Relaxed crystal structures

In7IrSe20 (P1), relaxed in r2SCAN+rVV10:
{"group": "P1", "cell": {"a": 11.653, "b": 9.929, "c": 8.016, "alpha": 67, "beta": 112.01, "gamma": 89.45}, "sites": [["Ir", "1a", 0.0973, 0.2518, 0.6406], ["In", "1a", 0.8838, 0.7211, 0.8466], ["In", "1a", 0.6111, 0.7856, 0.9165], ["In", "1a", 0.3848, 0.2237, 0.059], ["In", "1a", 0.1199, 0.2799, 0.1492], ["In", "1a", 0.8877, 0.7148, 0.3511], ["In", "1a", 0.6117, 0.7835, 0.4189], ["In", "1a", 0.3966, 0.2205, 0.5728], ["Se", "1a", 0.0314, -0.0549, 0.063], ["Se", "1a", 0.8161, 0.5652, 0.636], ["Se", "1a", 0.1615, 0.4094, 0.8251], ["Se", "1a", 0.0998, 0.7909, 0.9374], ["Se", "1a", 0.8829, 0.2419, 0.5875], ["Se", "1a", 0.4674, 0.5551, 0.2027], ["Se", "1a", 0.3007, 0.0846, 0.8315], ["Se", "1a", 0.6832, 0.9352, 0.1353], ["Se", "1a", 0.5984, 0.3044, 0.1344], ["Se", "1a", 0.3956, 0.7111, 0.8532], ["Se", "1a", -0.0241, 0.0956, 0.4798], ["Se", "1a", 0.8133, 0.5694, 0.1295], ["Se", "1a", 0.177, 0.4071, 0.4035], ["Se", "1a", 0.1008, 0.7943, 0.4095], ["Se", "1a", 0.9042, 0.2114, 0.1242], ["Se", "1a", 0.5276, 0.4562, 0.7838], ["Se", "1a", 0.3278, 0.0643, 0.3609], ["Se", "1a", 0.6805, 0.9409, 0.6283], ["Se", "1a", 0.6089, 0.3025, 0.6699], ["Se", "1a", 0.3961, 0.7131, 0.3225]]}

PtIn7Se20 (P1), relaxed in r2SCAN+rVV10:
{"group": "P1", "cell": {"a": 11.588, "b": 10.007, "c": 8.005, "alpha": 67.48, "beta": 111.94, "gamma": 89.09}, "sites": [["Pt", "1a", 0.102, 0.2403, 0.6534], ["In", "1a", 0.8855, 0.721, 0.8468], ["In", "1a", 0.6105, 0.7844, 0.917], ["In", "1a", 0.387, 0.2178, 0.0642], ["In", "1a", 0.119, 0.2763, 0.1505], ["In", "1a", 0.8887, 0.7142, 0.3508], ["In", "1a", 0.6113, 0.7807, 0.4204], ["In", "1a", 0.3917, 0.2245, 0.5681], ["Se", "1a", 0.0266, -0.0514, 0.0602], ["Se", "1a", 0.8183, 0.5651, 0.6362], ["Se", "1a", 0.1631, 0.4023, 0.8304], ["Se", "1a", 0.0986, 0.8002, 0.9307], ["Se", "1a", 0.8778, 0.2507, 0.5742], ["Se", "1a", 0.4697, 0.5524, 0.2049], ["Se", "1a", 0.3154, 0.0743, 0.8431], ["Se", "1a", 0.6827, 0.9318, 0.138], ["Se", "1a", 0.5978, 0.3049, 0.133], ["Se", "1a", 0.396, 0.7058, 0.8559], ["Se", "1a", -0.029, 0.0935, 0.4847], ["Se", "1a", 0.8151, 0.57, 0.1282], ["Se", "1a", 0.1767, 0.4155, 0.3829], ["Se", "1a", 0.1005, 0.7985, 0.4065], ["Se", "1a", 0.9034, 0.2077, 0.1296], ["Se", "1a", 0.5254, 0.4551, 0.783], ["Se", "1a", 0.328, 0.0636, 0.3628], ["Se", "1a", 0.6799, 0.9378, 0.6299], ["Se", "1a", 0.6064, 0.3008, 0.6684], ["Se", "1a", 0.3964, 0.7073, 0.3274]]}

In7WSe20 (P1), relaxed in r2SCAN+rVV10:
{"group": "P1", "cell": {"a": 11.552, "b": 10.048, "c": 8.045, "alpha": 67, "beta": 111.8, "gamma": 89.51}, "sites": [["W", "1a", 0.1058, 0.2555, 0.6455], ["In", "1a", 0.8848, 0.7238, 0.8409], ["In", "1a", 0.6112, 0.7839, 0.9164], ["In", "1a", 0.3879, 0.2192, 0.0672], ["In", "1a", 0.1175, 0.2801, 0.1471], ["In", "1a", 0.8893, 0.7164, 0.3469], ["In", "1a", 0.612, 0.7814, 0.4181], ["In", "1a", 0.3946, 0.2179, 0.5744], ["Se", "1a", 0.0302, -0.0515, 0.0553], ["Se", "1a", 0.8188, 0.5677, 0.6336], ["Se", "1a", 0.1696, 0.4152, 0.8359], ["Se", "1a", 0.0996, 0.8008, 0.925], ["Se", "1a", 0.886, 0.2337, 0.5878], ["Se", "1a", 0.4715, 0.5517, 0.2059], ["Se", "1a", 0.3147, 0.0718, 0.8511], ["Se", "1a", 0.6838, 0.9318, 0.1343], ["Se", "1a", 0.6011, 0.303, 0.1334], ["Se", "1a", 0.3969, 0.7035, 0.8572], ["Se", "1a", -0.0238, 0.0871, 0.4731], ["Se", "1a", 0.8165, 0.5716, 0.1265], ["Se", "1a", 0.1797, 0.4149, 0.3867], ["Se", "1a", 0.1031, 0.7981, 0.4019], ["Se", "1a", 0.9015, 0.2091, 0.1185], ["Se", "1a", 0.5278, 0.4529, 0.7842], ["Se", "1a", 0.3239, 0.0648, 0.3618], ["Se", "1a", 0.6784, 0.9382, 0.6257], ["Se", "1a", 0.6082, 0.3011, 0.6689], ["Se", "1a", 0.3977, 0.7043, 0.3276]]}

In7VSe20 (P1), relaxed in r2SCAN+rVV10:
{"group": "P1", "cell": {"a": 11.473, "b": 10.105, "c": 8.034, "alpha": 67.15, "beta": 111.82, "gamma": 89.57}, "sites": [["V", "1a", 0.1254, 0.2599, 0.6464], ["In", "1a", 0.8862, 0.7245, 0.8418], ["In", "1a", 0.6121, 0.787, 0.9174], ["In", "1a", 0.3871, 0.2191, 0.0708], ["In", "1a", 0.1143, 0.2877, 0.1359], ["In", "1a", 0.8908, 0.716, 0.3492], ["In", "1a", 0.6128, 0.7826, 0.4198], ["In", "1a", 0.3846, 0.2186, 0.575], ["Se", "1a", 0.0303, -0.0519, 0.0559], ["Se", "1a", 0.8193, 0.5679, 0.6352], ["Se", "1a", 0.1746, 0.4196, 0.8351], ["Se", "1a", 0.1019, 0.802, 0.9261], ["Se", "1a", 0.9101, 0.2308, 0.5955], ["Se", "1a", 0.4724, 0.5534, 0.2074], ["Se", "1a", 0.3184, 0.0638, 0.8657], ["Se", "1a", 0.6864, 0.9319, 0.1381], ["Se", "1a", 0.6012, 0.3022, 0.1369], ["Se", "1a", 0.3977, 0.7031, 0.8593], ["Se", "1a", -0.0133, 0.0842, 0.4751], ["Se", "1a", 0.8163, 0.5735, 0.1264], ["Se", "1a", 0.1761, 0.4253, 0.3705], ["Se", "1a", 0.1052, 0.7989, 0.4022], ["Se", "1a", 0.9017, 0.209, 0.1216], ["Se", "1a", 0.5273, 0.4512, 0.7883], ["Se", "1a", 0.3195, 0.0688, 0.3618], ["Se", "1a", 0.6803, 0.9393, 0.6271], ["Se", "1a", 0.6003, 0.2975, 0.6688], ["Se", "1a", 0.3981, 0.7032, 0.3317]]}

In7VSe20 (P1), no spin, relaxed in r2SCAN+rVV10:
{"group": "P1", "cell": {"a": 11.497, "b": 10.105, "c": 8.04, "alpha": 67.98, "beta": 112.26, "gamma": 89.66}, "sites": [["V", "1a", 0.1207, 0.2521, 0.6378], ["In", "1a", 0.8852, 0.7177, 0.8523], ["In", "1a", 0.6139, 0.7838, 0.9269], ["In", "1a", 0.3835, 0.223, 0.0611], ["In", "1a", 0.113, 0.2922, 0.1247], ["In", "1a", 0.8899, 0.714, 0.3594], ["In", "1a", 0.6124, 0.7881, 0.4233], ["In", "1a", 0.3841, 0.2164, 0.5686], ["Se", "1a", 0.0431, -0.0726, 0.0812], ["Se", "1a", 0.8111, 0.5698, 0.6332], ["Se", "1a", 0.1726, 0.4203, 0.8258], ["Se", "1a", 0.1043, 0.7837, 0.9378], ["Se", "1a", 0.9368, 0.2194, 0.6912], ["Se", "1a", 0.4706, 0.5551, 0.209], ["Se", "1a", 0.3084, 0.0652, 0.8509], ["Se", "1a", 0.6877, 0.9326, 0.1453], ["Se", "1a", 0.5985, 0.3036, 0.1303], ["Se", "1a", 0.398, 0.7025, 0.8639], ["Se", "1a", -0.0252, 0.1349, 0.461], ["Se", "1a", 0.8149, 0.5694, 0.1351], ["Se", "1a", 0.1748, 0.4197, 0.3785], ["Se", "1a", 0.1091, 0.782, 0.4237], ["Se", "1a", 0.9051, 0.2084, 0.0869], ["Se", "1a", 0.5249, 0.4536, 0.7858], ["Se", "1a", 0.3175, 0.0716, 0.3482], ["Se", "1a", 0.6834, 0.9372, 0.6428], ["Se", "1a", 0.5975, 0.2986, 0.6682], ["Se", "1a", 0.3972, 0.7074, 0.3303]]}

In7TaSe20 (P1), relaxed in r2SCAN+rVV10:
{"group": "P1", "cell": {"a": 11.433, "b": 10.164, "c": 8.038, "alpha": 68.93, "beta": 110.23, "gamma": 89.49}, "sites": [["Ta", "1a", 0.1259, 0.2366, 0.6602], ["In", "1a", 0.8883, 0.7138, 0.832], ["In", "1a", 0.6184, 0.783, 0.9183], ["In", "1a", 0.3832, 0.2276, 0.0692], ["In", "1a", 0.1055, 0.2406, 0.1985], ["In", "1a", 0.888, 0.721, 0.3319], ["In", "1a", 0.6157, 0.7938, 0.4115], ["In", "1a", 0.3879, 0.2156, 0.5724], ["Se", "1a", 0.0504, -0.0862, 0.0783], ["Se", "1a", 0.8061, 0.5784, 0.6022], ["Se", "1a", 0.1654, 0.392, 0.8652], ["Se", "1a", 0.1121, 0.765, 0.9427], ["Se", "1a", 0.9213, 0.2006, 0.7191], ["Se", "1a", 0.471, 0.5612, 0.2005], ["Se", "1a", 0.3255, 0.0595, 0.8697], ["Se", "1a", 0.6914, 0.9352, 0.1308], ["Se", "1a", 0.5956, 0.3117, 0.1108], ["Se", "1a", 0.4022, 0.7035, 0.863], ["Se", "1a", 0.0157, 0.0957, 0.4897], ["Se", "1a", 0.8144, 0.5718, 0.1145], ["Se", "1a", 0.1796, 0.4164, 0.3917], ["Se", "1a", 0.1118, 0.7731, 0.4163], ["Se", "1a", 0.886, 0.2379, -0.0214], ["Se", "1a", 0.5202, 0.4596, 0.7751], ["Se", "1a", 0.3266, 0.0632, 0.3625], ["Se", "1a", 0.6928, 0.9341, 0.6391], ["Se", "1a", 0.593, 0.3118, 0.6441], ["Se", "1a", 0.4005, 0.7127, 0.3278]]}

PdIn7Se20 (P1), relaxed in r2SCAN+rVV10:
{"group": "P1", "cell": {"a": 11.34, "b": 10.131, "c": 8.005, "alpha": 65.79, "beta": 108.82, "gamma": 88.37}, "sites": [["Pd", "1a", 0.1062, 0.2404, 0.7201], ["In", "1a", 0.8855, 0.7215, 0.8238], ["In", "1a", 0.6117, 0.7825, 0.9169], ["In", "1a", 0.3924, 0.224, 0.1075], ["In", "1a", 0.1188, 0.2785, 0.1979], ["In", "1a", 0.89, 0.7149, 0.33], ["In", "1a", 0.611, 0.785, 0.4152], ["In", "1a", 0.3846, 0.2191, 0.6126], ["Se", "1a", -0.028, 0.0931, -0.0975], ["Se", "1a", 0.8162, 0.5701, 0.623], ["Se", "1a", 0.1792, 0.4179, 0.8873], ["Se", "1a", 0.0988, 0.801, 0.8737], ["Se", "1a", 0.8817, 0.2455, 0.5659], ["Se", "1a", 0.4706, 0.5529, 0.2199], ["Se", "1a", 0.3207, 0.07, 0.9112], ["Se", "1a", 0.6841, 0.9327, 0.1205], ["Se", "1a", 0.607, 0.3014, 0.1443], ["Se", "1a", 0.3969, 0.7081, 0.8695], ["Se", "1a", 0.0264, -0.0499, 0.5241], ["Se", "1a", 0.8186, 0.566, 0.123], ["Se", "1a", 0.1621, 0.4055, 0.4337], ["Se", "1a", 0.1017, 0.7999, 0.4025], ["Se", "1a", 0.9027, 0.2098, 0.072], ["Se", "1a", 0.5256, 0.4557, 0.7946], ["Se", "1a", 0.3273, 0.0648, 0.4087], ["Se", "1a", 0.6799, 0.9386, 0.6184], ["Se", "1a", 0.5964, 0.3052, 0.6656], ["Se", "1a", 0.3963, 0.7061, 0.3423]]}

In7RhSe20 (P1), relaxed in r2SCAN+rVV10:
{"group": "P1", "cell": {"a": 11.648, "b": 9.933, "c": 8.011, "alpha": 66.96, "beta": 112.09, "gamma": 89.46}, "sites": [["Rh", "1a", 0.1018, 0.2489, 0.6415], ["In", "1a", 0.8839, 0.7205, 0.847], ["In", "1a", 0.6113, 0.7851, 0.9166], ["In", "1a", 0.3831, 0.2235, 0.0552], ["In", "1a", 0.1194, 0.2798, 0.1476], ["In", "1a", 0.8883, 0.7148, 0.3516], ["In", "1a", 0.612, 0.7839, 0.4181], ["In", "1a", 0.3971, 0.22, 0.5699], ["Se", "1a", 0.031, -0.0548, 0.062], ["Se", "1a", 0.8163, 0.565, 0.6361], ["Se", "1a", 0.1611, 0.4098, 0.825], ["Se", "1a", 0.1001, 0.7901, 0.9382], ["Se", "1a", 0.8856, 0.24, 0.5869], ["Se", "1a", 0.4677, 0.5551, 0.2019], ["Se", "1a", 0.3054, 0.0808, 0.8322], ["Se", "1a", 0.6837, 0.9352, 0.1346], ["Se", "1a", 0.5968, 0.3041, 0.133], ["Se", "1a", 0.3956, 0.7107, 0.8517], ["Se", "1a", -0.0235, 0.0944, 0.4811], ["Se", "1a", 0.8139, 0.5686, 0.1307], ["Se", "1a", 0.1785, 0.4067, 0.4021], ["Se", "1a", 0.1014, 0.7945, 0.4093], ["Se", "1a", 0.904, 0.2113, 0.1249], ["Se", "1a", 0.5266, 0.4566, 0.782], ["Se", "1a", 0.3275, 0.064, 0.3587], ["Se", "1a", 0.6806, 0.9407, 0.6283], ["Se", "1a", 0.6086, 0.3029, 0.6686], ["Se", "1a", 0.3962, 0.7135, 0.321]]}

In7NbSe20 (P1), relaxed in r2SCAN+rVV10:
{"group": "P1", "cell": {"a": 11.488, "b": 10.099, "c": 8.071, "alpha": 66.84, "beta": 111.51, "gamma": 89.42}, "sites": [["Nb", "1a", 0.1183, 0.2578, 0.6454], ["In", "1a", 0.8858, 0.7245, 0.839], ["In", "1a", 0.6128, 0.7869, 0.9181], ["In", "1a", 0.3911, 0.2207, 0.0797], ["In", "1a", 0.1145, 0.2908, 0.1363], ["In", "1a", 0.8912, 0.7181, 0.3462], ["In", "1a", 0.6131, 0.7814, 0.4196], ["In", "1a", 0.3833, 0.2185, 0.5782], ["Se", "1a", 0.0289, -0.0494, 0.0499], ["Se", "1a", 0.8209, 0.5681, 0.6338], ["Se", "1a", 0.1787, 0.4223, 0.8398], ["Se", "1a", 0.1002, 0.8035, 0.9209], ["Se", "1a", 0.8943, 0.2255, 0.5879], ["Se", "1a", 0.4729, 0.5538, 0.2076], ["Se", "1a", 0.3234, 0.063, 0.877], ["Se", "1a", 0.6858, 0.9324, 0.1364], ["Se", "1a", 0.6046, 0.3049, 0.1361], ["Se", "1a", 0.3986, 0.705, 0.8604], ["Se", "1a", -0.0203, 0.0834, 0.4674], ["Se", "1a", 0.818, 0.5739, 0.1267], ["Se", "1a", 0.1757, 0.4307, 0.3672], ["Se", "1a", 0.1049, 0.8009, 0.3962], ["Se", "1a", 0.9015, 0.2105, 0.1138], ["Se", "1a", 0.5267, 0.453, 0.788], ["Se", "1a", 0.3191, 0.0693, 0.3671], ["Se", "1a", 0.6788, 0.9381, 0.6249], ["Se", "1a", 0.5978, 0.2986, 0.6682], ["Se", "1a", 0.3983, 0.7039, 0.3307]]}
